Relaxed point defects in WIr (Pmma)

Each is one defect in a periodic cell, named by the atoms that it adds and removes. Nearby atoms may have rearranged, and its site needn't be the most stable one. Unless it was free, the lattice is the bulk crystal's, which may come from another functional.

Cu in place of one W atom (CuIr24W23), relaxed in r2SCAN:
48
Lattice="0 8.2977 -4.8266 0 8.2977 4.8266 8.9129 0 4.8266" pbc="T T T"
Cu 1.114 8.298 -3.964
Ir 1.114 4.144 -1.556
Ir 1.114 6.918 -1.56
Ir 1.114 9.677 -1.56
Ir 1.114 12.451 -1.556
W 3.341 5.531 -0.826
W 3.351 8.298 -0.831
W 3.341 11.064 -0.826
W 1.114 5.543 0.822
W 5.595 5.539 0.831
W 1.114 8.298 0.838
W 5.505 8.298 0.818
W 1.114 11.052 0.822
W 5.595 11.057 0.831
W 1.114 2.789 0.86
W 1.114 13.807 0.86
Ir 3.331 1.356 1.541
Ir 7.81 6.941 1.541
Ir 7.81 9.654 1.541
Ir 3.331 15.239 1.541
Ir 3.337 4.155 1.558
Ir 3.341 6.917 1.569
Ir 3.341 9.679 1.569
Ir 3.337 12.441 1.558
Ir 5.568 1.379 3.252
Ir 5.571 4.149 3.263
Ir 1.114 6.927 3.266
Ir 5.573 6.918 3.252
Ir 1.114 9.668 3.266
Ir 5.573 9.677 3.252
Ir 5.571 12.447 3.263
Ir 5.568 15.216 3.252
W 7.801 2.78 3.984
W 3.341 5.517 3.984
W 7.8 5.531 4
W 3.359 8.298 4.04
W 7.79 8.298 3.996
W 3.341 11.078 3.984
W 7.8 11.064 4
W 7.801 13.815 3.984
W 5.636 8.298 5.644
W 5.546 5.539 5.658
W 5.546 11.057 5.658
Ir 7.805 4.155 6.384
Ir 7.8 6.917 6.396
Ir 7.8 9.679 6.396
Ir 7.805 12.441 6.384
W 7.782 8.298 8.866

Cu in place of one Ir atom (CuIr23W24), relaxed in r2SCAN:
48
Lattice="0 8.2977 -4.8266 0 8.2977 4.8266 8.9129 0 4.8266" pbc="T T T"
W 1.118 8.302 -4.004
Ir 1.12 4.163 -1.567
Ir 1.12 6.952 -1.553
Cu 1.12 9.684 -1.599
Ir 1.12 12.415 -1.553
W 3.349 5.536 -0.824
W 3.37 8.285 -0.839
W 3.37 11.082 -0.838
W 1.119 2.768 0.823
W 1.119 5.531 0.833
W 5.575 5.535 0.835
W 1.118 8.288 0.822
W 5.573 8.305 0.833
W 1.118 11.08 0.822
W 5.573 11.062 0.833
W 1.119 13.836 0.833
Ir 3.32 1.386 1.599
Ir 3.342 4.15 1.568
Ir 3.35 6.919 1.565
Ir 7.809 6.92 1.568
Ir 3.343 9.684 1.557
Ir 7.831 9.684 1.599
Ir 3.35 12.448 1.565
Ir 3.342 15.218 1.568
Ir 5.599 1.386 3.263
Ir 5.574 4.15 3.271
Ir 1.12 6.906 3.259
Ir 5.578 6.92 3.271
Ir 1.12 9.684 3.26
Ir 5.553 9.684 3.263
Ir 5.578 12.448 3.271
Ir 5.574 15.217 3.271
W 7.81 2.772 4
W 3.349 5.534 4.002
W 7.804 5.536 4.002
W 3.343 8.297 4
W 7.783 8.285 3.988
W 3.343 11.07 4
W 7.783 11.082 3.988
W 7.804 13.832 4.002
W 5.575 5.535 5.661
W 5.577 8.305 5.66
W 5.577 11.062 5.66
Ir 7.809 4.15 6.395
Ir 7.801 6.919 6.391
Ir 7.808 9.684 6.384
Ir 7.802 12.448 6.391
W 7.81 8.297 8.826
